Relaxed surfaces of CrSeCl (Pmmn)

Miller indices refer to the conventional cell with roughly a = 3.5 Å, b = 5.0 Å, c = 7.2 Å. A slab's termination, or an adsorbate's site, needn't be the most stable one. Unless it was free, the lattice is the bulk crystal's, which may come from another functional.

A (001) slab (4 Cl, 4 Cr and 4 Se atoms, net moment 12 μB), relaxed in r2SCAN+rVV10:
12
Lattice="3.5159 0 0 0 5.0419 0 0 0 26.8623" pbc="T T F"
Cl 2.637 1.26 7.12
Cr 0.879 1.26 8.721
Se 0.879 3.781 9.109
Se 2.637 1.26 10.497
Cr 2.637 3.781 10.883
Cl 0.879 3.781 12.477
Cl 2.637 1.26 14.385
Cr 0.879 1.26 15.979
Se 0.879 3.781 16.365
Se 2.637 1.26 17.753
Cr 2.637 3.781 18.141
Cl 0.879 3.781 19.743
